Relaxed surfaces of GdTl2 (Cmmm)

Miller indices refer to the conventional cell with roughly a = 4.8 Å, b = 14.8 Å, c = 4.7 Å. A slab's termination, or an adsorbate's site, needn't be the most stable one. Unless it was free, the lattice is the bulk crystal's, which may come from another functional.

A (131) slab with Tl24 beyond the crystal's formula (8 Gd and 40 Tl atoms), relaxed in r2SCAN:
48
Lattice="10.1588 0 0 -3.7271 11.6567 0 0 0 23.8325" pbc="T T F"
Tl 7.082 1.913 7.579
Tl 0.139 7.741 7.579
Tl 0.224 1.976 7.709
Tl 1.9 4.838 7.746
Tl 5.26 4.813 7.654
Tl 8.572 4.756 7.692
Tl 3.44 7.804 7.709
Tl -1.683 10.642 7.654
Tl 1.629 10.585 7.692
Tl 5.115 10.667 7.746
Tl 3.671 1.919 7.752
Tl 6.887 7.747 7.752
Tl 3.703 0.029 10.521
Gd 6.975 0.002 10.478
Tl 5.405 2.888 10.452
Tl 1.924 2.972 10.508
Gd 0.033 5.831 10.478
Tl 6.919 5.857 10.521
Tl -1.538 8.716 10.452
Tl 5.14 8.8 10.508
Tl 8.792 2.817 10.577
Gd 3.676 5.756 10.645
Tl 1.849 8.645 10.577
Gd -3.267 11.585 10.645
Gd 6.994 3.82 13.187
Gd 0.051 9.649 13.187
Tl 5.53 0.776 13.325
Tl 8.821 0.932 13.256
Tl 3.751 3.719 13.311
Tl -1.413 6.605 13.325
Tl 1.878 6.76 13.256
Tl 6.967 9.548 13.311
Tl 2.049 0.86 13.38
Gd 0.479 3.746 13.355
Tl 5.265 6.689 13.38
Gd 3.694 9.574 13.355
Tl 3.783 1.829 16.081
Tl 7.23 1.772 16.124
Tl -1.388 4.738 16.086
Tl 2.098 4.82 16.14
Tl 0.287 7.601 16.124
Tl 6.999 7.658 16.081
Tl 1.827 10.567 16.086
Tl 5.314 10.649 16.14
Tl 5.41 4.763 16.178
Tl -1.533 10.592 16.178
Tl 0.372 1.835 16.254
Tl 3.588 7.664 16.254

A (131) slab with Tl18 beyond the crystal's formula (10 Gd and 38 Tl atoms), relaxed in r2SCAN:
48
Lattice="10.1588 0 0 -3.7271 11.6567 0 0 0 23.8325" pbc="T T F"
Tl -0.001 7.715 7.341
Tl -1.724 10.538 7.514
Tl 7.141 1.892 7.642
Tl 3.651 1.906 7.684
Tl 0.197 1.961 7.747
Tl 8.489 4.819 7.682
Tl 5.182 4.866 7.713
Tl 3.31 7.756 7.656
Tl 1.606 10.544 7.708
Tl 1.858 4.834 7.77
Tl 5.099 10.539 7.761
Gd 6.766 7.702 7.982
Tl 5.424 2.896 10.436
Tl -1.468 8.751 10.355
Tl 3.71 0.095 10.497
Tl 1.923 2.977 10.527
Gd 0.04 5.841 10.472
Tl 5.129 8.773 10.543
Gd 3.255 11.633 10.461
Tl 8.81 2.817 10.608
Tl 6.928 5.835 10.597
Tl 1.887 8.608 10.565
Gd -3.252 11.565 10.608
Gd 3.692 5.751 10.733
Gd 0.036 9.654 13.101
Tl 8.803 0.931 13.224
Gd 6.98 3.84 13.224
Tl 6.958 9.57 13.235
Tl 5.531 0.771 13.305
Tl 3.744 3.653 13.335
Tl -1.402 6.633 13.289
Tl 1.839 6.798 13.267
Tl 2.03 0.853 13.396
Gd 0.473 3.772 13.371
Gd 3.687 9.564 13.36
Tl 5.194 6.654 13.479
Gd 7.12 7.703 15.851
Tl 3.803 1.842 16.148
Tl 7.257 1.787 16.085
Tl -1.373 4.866 16.07
Tl 2.121 4.862 16.124
Tl -1.455 10.539 16.119
Tl 1.87 10.571 16.063
Tl 0.314 1.856 16.19
Tl 0.417 7.649 16.175
Tl 5.395 10.586 16.15
Tl 5.451 4.867 16.322
Tl 3.728 7.69 16.494

A (131) slab with Tl12 beyond the crystal's formula (12 Gd and 36 Tl atoms), relaxed in r2SCAN:
48
Lattice="10.1588 0 0 -3.7271 11.6567 0 0 0 23.8325" pbc="T T F"
Tl 6.922 1.871 7.38
Tl -0.021 7.699 7.38
Tl 5.153 4.715 7.611
Tl -1.79 10.544 7.611
Tl 0.013 1.948 7.734
Tl 1.834 4.714 7.744
Tl 8.483 4.785 7.678
Tl 3.229 7.776 7.734
Tl 5.05 10.542 7.744
Tl 1.54 10.614 7.678
Gd 3.485 1.827 7.994
Gd 6.701 7.656 7.994
Tl 5.439 2.868 10.393
Gd 0.081 5.822 10.449
Tl -1.504 8.696 10.393
Gd 3.297 11.651 10.449
Tl 8.824 2.82 10.597
Tl 1.924 2.992 10.572
Tl 6.961 5.786 10.565
Tl 1.881 8.648 10.597
Tl 5.139 8.82 10.572
Tl 0.019 11.615 10.565
Gd 3.747 5.768 10.653
Gd -3.196 11.596 10.653
Tl 8.789 0.928 13.236
Gd 6.923 3.809 13.179
Tl 1.846 6.757 13.236
Gd -0.02 9.637 13.179
Tl 5.531 0.756 13.26
Tl 3.709 3.79 13.267
Tl -1.412 6.585 13.26
Tl 6.924 9.619 13.267
Tl 2.015 0.881 13.44
Gd 0.43 3.754 13.384
Tl 5.231 6.709 13.44
Gd 3.646 9.583 13.384
Gd 3.969 1.921 15.838
Gd 7.185 7.749 15.838
Tl 7.441 1.8 16.099
Tl -1.323 4.863 16.088
Tl 0.498 7.629 16.099
Tl 1.893 10.691 16.088
Tl 2.187 4.791 16.154
Tl 5.517 4.861 16.222
Tl 5.403 10.62 16.154
Tl -1.426 10.69 16.222
Tl 0.532 1.878 16.452
Tl 3.748 7.706 16.452

A (131) slab with Tl6 beyond the crystal's formula (14 Gd and 34 Tl atoms), relaxed in r2SCAN:
48
Lattice="10.1588 0 0 -3.7271 11.6567 0 0 0 23.8325" pbc="T T F"
Tl 6.807 1.983 7.352
Tl -0.031 7.72 7.474
Tl 5.086 4.87 7.603
Tl -1.742 10.583 7.58
Tl -0.068 1.904 7.74
Tl 8.44 4.734 7.744
Tl 1.578 10.603 7.718
Tl 1.824 4.711 7.817
Gd 3.222 7.709 7.848
Tl 5.08 10.412 7.775
Gd 3.512 1.888 8.006
Gd 6.841 7.64 7.985
Gd 7.015 0.016 10.41
Tl 5.504 2.924 10.382
Tl -1.481 8.719 10.422
Gd 0.082 5.835 10.454
Tl 5.088 8.752 10.518
Tl 3.724 0.028 10.566
Tl 8.815 2.832 10.645
Tl 1.874 2.946 10.581
Tl 1.893 8.635 10.625
Gd -3.248 11.558 10.58
Gd 3.702 5.696 10.68
Tl 6.957 5.852 10.653
Tl 8.799 0.916 13.188
Tl 1.834 6.769 13.207
Tl 6.929 9.553 13.18
Gd 0.027 9.709 13.152
Tl 5.581 0.803 13.253
Tl 3.73 3.721 13.266
Gd 6.976 3.848 13.252
Tl -1.361 6.653 13.314
Tl 1.951 0.823 13.448
Gd 0.44 3.731 13.425
Tl 5.208 6.686 13.411
Gd 3.645 9.569 13.379
Gd 3.94 1.861 15.827
Gd 7.045 7.766 15.847
Gd 0.506 7.696 15.984
Tl 1.903 10.694 16.016
Tl 7.521 1.845 16.092
Tl 2.15 4.802 16.115
Tl -1.354 4.994 16.057
Tl 5.444 10.671 16.089
Tl -1.359 10.536 16.229
Tl 5.469 4.822 16.253
Tl 3.758 7.684 16.359
Tl 0.646 1.765 16.477

A (131) slab with Tl16 beyond the crystal's formula (12 Gd and 40 Tl atoms), relaxed in r2SCAN:
52
Lattice="10.1588 0 0 -3.7271 11.6567 0 0 0 26.5605" pbc="T T F"
Tl 5.596 5.126 7.61
Tl -1.347 10.955 7.61
Tl 0.751 1.952 7.825
Tl 3.967 7.781 7.825
Tl 4.428 1.974 7.932
Tl -1.233 4.728 7.91
Tl 7.644 7.802 7.932
Tl 1.983 10.556 7.91
Tl 3.559 4.194 10.202
Tl 6.775 10.022 10.202
Tl 8.78 1.01 10.294
Tl 1.837 6.839 10.294
Tl 2.314 0.992 10.514
Gd 6.845 3.817 10.494
Tl 5.53 6.821 10.514
Gd -0.098 9.646 10.494
Gd 0.399 3.747 10.648
Gd 3.615 9.575 10.648
Tl 5.638 0.768 10.677
Tl -1.305 6.596 10.677
Gd 3.798 1.978 13.16
Tl -1.368 4.78 13.231
Gd 7.014 7.806 13.16
Tl 1.848 10.608 13.231
Tl 0.511 1.845 13.28
Tl 5.606 4.738 13.329
Tl 2.119 4.759 13.28
Tl 3.727 7.673 13.28
Tl -1.337 10.566 13.329
Tl 5.335 10.587 13.28
Gd 7.383 1.712 13.401
Gd 0.44 7.54 13.401
Tl 5.544 2.921 15.884
Gd 3.839 5.771 15.913
Tl -1.399 8.75 15.884
Gd -3.104 11.599 15.913
Tl 8.867 2.697 16.046
Tl 1.924 8.525 16.046
Gd 7.552 5.701 16.066
Gd 0.609 11.529 16.066
Tl 2.401 2.679 16.266
Tl 5.617 8.508 16.266
Tl 0.679 5.324 16.359
Tl 3.895 11.153 16.359
Tl 6.753 1.716 18.628
Tl -0.19 7.544 18.628
Tl 0.272 1.737 18.736
Tl 5.471 4.79 18.65
Tl 3.488 7.565 18.736
Tl -1.472 10.618 18.65
Tl -1.358 4.392 18.951
Tl 1.858 10.22 18.951

A (131) slab (16 Gd and 32 Tl atoms), relaxed in r2SCAN:
48
Lattice="10.1588 0 0 -3.7271 11.6567 0 0 0 23.8325" pbc="T T F"
Tl 6.865 2.058 7.466
Tl -0.078 7.886 7.466
Tl 5.117 4.89 7.587
Tl -1.826 10.718 7.587
Tl 8.52 4.8 7.745
Tl 1.577 10.628 7.745
Gd -0.025 1.867 7.846
Tl 1.85 4.639 7.826
Gd 3.191 7.695 7.846
Tl 5.066 10.467 7.826
Gd 3.601 1.875 7.978
Gd 6.817 7.703 7.978
Gd 7.029 0.044 10.429
Tl 5.449 2.917 10.412
Gd 0.086 5.872 10.429
Tl -1.494 8.745 10.412
Tl 1.838 2.921 10.519
Tl 5.054 8.749 10.519
Tl 3.725 0.034 10.599
Tl 8.822 2.827 10.626
Tl 6.941 5.862 10.599
Tl 1.879 8.656 10.626
Gd 3.672 5.696 10.661
Gd -3.271 11.524 10.661
Tl 8.791 0.921 13.206
Tl 3.729 3.714 13.234
Gd 6.998 3.881 13.172
Tl 1.848 6.749 13.206
Tl 6.945 9.543 13.234
Gd 0.056 9.709 13.172
Tl 5.616 0.827 13.314
Tl -1.327 6.656 13.314
Tl 2.005 0.832 13.421
Gd 0.425 3.705 13.403
Tl 5.221 6.66 13.421
Gd 3.641 9.533 13.403
Gd 3.853 1.874 15.854
Gd 7.069 7.702 15.854
Gd 7.479 1.881 15.986
Tl -1.339 4.937 16.007
Gd 0.536 7.71 15.986
Tl 1.877 10.766 16.007
Tl 2.15 4.777 16.087
Tl 5.366 10.605 16.087
Tl 5.553 4.687 16.245
Tl -1.39 10.515 16.245
Tl 0.589 1.691 16.367
Tl 3.805 7.519 16.367

A (131) slab with Tl2 beyond the crystal's formula (16 Gd and 34 Tl atoms), relaxed in r2SCAN:
50
Lattice="10.1588 0 0 -3.7271 11.6567 0 0 0 29.1519" pbc="T T F"
Tl 0.162 5.525 8.276
Tl -0.192 8.186 9.847
Tl 6.848 1.987 9.998
Tl 5.105 4.951 10.201
Tl -1.902 10.824 10.198
Gd -0.037 1.923 10.508
Gd 3.102 7.712 10.5
Tl 5.035 10.485 10.492
Tl 1.574 10.64 10.532
Gd 3.64 1.863 10.629
Tl 2.006 4.623 10.609
Tl 8.299 4.739 10.564
Gd 6.812 7.741 10.612
Tl -1.388 8.81 12.945
Tl 5.55 2.994 12.972
Gd 0.072 5.903 12.98
Gd 7.029 0.048 13.117
Tl 1.836 2.889 13.199
Tl 5.052 8.767 13.178
Tl 3.721 0.123 13.318
Tl 8.826 2.837 13.291
Tl 6.921 6.013 13.34
Tl 1.92 8.659 13.319
Gd -3.268 11.507 13.329
Gd 3.68 5.7 13.355
Tl 3.737 3.625 15.837
Gd 6.999 3.898 15.826
Tl 1.81 6.747 15.835
Tl 6.969 9.392 15.816
Gd 0.052 9.706 15.8
Tl 8.791 0.91 15.867
Tl 5.623 0.861 15.956
Gd 0.429 3.701 16.04
Tl -1.322 6.639 15.977
Tl 1.907 0.754 16.183
Tl 5.117 6.594 16.212
Gd 3.659 9.502 16.175
Gd 3.817 1.885 18.526
Gd 7.078 7.662 18.543
Tl 1.724 10.782 18.546
Tl 2.157 4.764 18.624
Tl 5.59 10.664 18.595
Gd 7.495 1.825 18.65
Tl -1.304 4.919 18.664
Gd 0.629 7.693 18.654
Tl 5.633 4.58 18.959
Tl -1.375 10.453 18.954
Tl 0.61 1.76 19.158
Tl 3.924 7.218 19.311
Tl 3.564 9.878 20.882

A (131) slab with Tl4 beyond the crystal's formula (16 Gd and 36 Tl atoms), relaxed in r2SCAN:
52
Lattice="10.1588 0 0 -3.7271 11.6567 0 0 0 29.1519" pbc="T T F"
Tl 2.534 3.326 7.98
Tl 0.202 5.552 8.214
Tl -0.167 8.149 9.873
Tl 6.884 2.014 10.023
Tl 5.06 4.915 10.1
Tl -1.889 10.782 10.186
Gd 0.014 1.942 10.485
Tl 8.366 4.752 10.543
Gd 3.127 7.711 10.462
Tl 5.068 10.464 10.461
Tl 1.595 10.648 10.486
Gd 3.644 1.839 10.634
Gd 6.822 7.687 10.591
Tl 1.94 4.72 10.778
Tl -1.41 8.811 12.937
Tl 5.536 3.01 12.972
Gd 7.049 0.05 13.089
Gd 0.039 5.921 13.067
Tl 5.066 8.763 13.138
Tl 1.836 2.858 13.239
Tl 3.75 0.096 13.306
Tl 8.826 2.85 13.285
Tl 6.924 5.997 13.347
Tl 1.923 8.652 13.292
Gd -3.253 11.509 13.314
Gd 3.679 5.71 13.364
Tl 3.708 3.649 15.849
Gd 6.985 3.893 15.842
Tl 6.966 9.404 15.81
Gd 0.052 9.691 15.792
Tl 5.623 0.887 15.917
Tl 8.791 0.895 15.872
Tl 1.808 6.75 15.864
Tl -1.335 6.639 16.018
Gd 0.409 3.695 16.066
Gd 3.692 9.48 16.089
Tl 1.922 0.734 16.184
Tl 5.141 6.59 16.219
Tl 1.791 10.682 18.378
Gd 3.814 1.906 18.522
Gd 7.068 7.714 18.565
Tl 5.524 10.649 18.614
Gd 7.443 1.802 18.671
Tl 2.137 4.753 18.669
Tl -1.337 4.937 18.696
Gd 0.604 7.69 18.694
Tl 5.62 4.619 18.971
Tl 0.574 1.731 19.132
Tl -1.329 10.486 19.056
Tl 3.899 7.252 19.283
Tl 3.528 9.849 20.942
Tl 4.923 0.418 21.176
